Relaxed structures from a DFT study of gaseous ZrF3(NH2); name: amidotrifluorozirconium

They can include metastable forms and fragments. An ion may have rearranged or come apart. Learned potentials proposed many of the starting structures.

The neutral form of ZrF3(NH2) (3 F, 2 H, 1 N and 1 Zr atoms, singlet), relaxed in ωB97X-D3(BJ):
7
pbc="F F F"
Zr 0.543 0.547 0.042
F -0.106 2.108 -0.846
F 0.98 0.825 1.88
F 2.119 -0.065 -0.858
N -0.9 -0.862 -0.052
H -1.012 -1.636 0.591
H -1.624 -0.917 -0.757

The cation of ZrF3(NH2) (3 F, 2 H, 1 N and 1 Zr atoms, charge +1, doublet), relaxed in ωB97X-D3(BJ):
7
pbc="F F F"
Zr 0.003 0.346 0.904
F -0.201 2.183 0.669
F 1.671 -0.178 1.546
F -1.434 -0.49 1.745
N -0.013 -0.478 -1.248
H 0.253 -1.429 -1.529
H -0.279 0.047 -2.088

The anion of ZrF3(NH2) (3 F, 2 H, 1 N and 1 Zr atoms, charge -1, doublet), relaxed in ωB97X-D3(BJ):
7
pbc="F F F"
Zr 0.519 0.649 0.16
F 0.472 2.554 -0.429
F -0.348 1.007 1.92
F 1.814 0.076 -1.247
N -0.567 -1.143 -0.05
H -0.499 -1.768 -0.841
H -1.391 -1.376 0.487
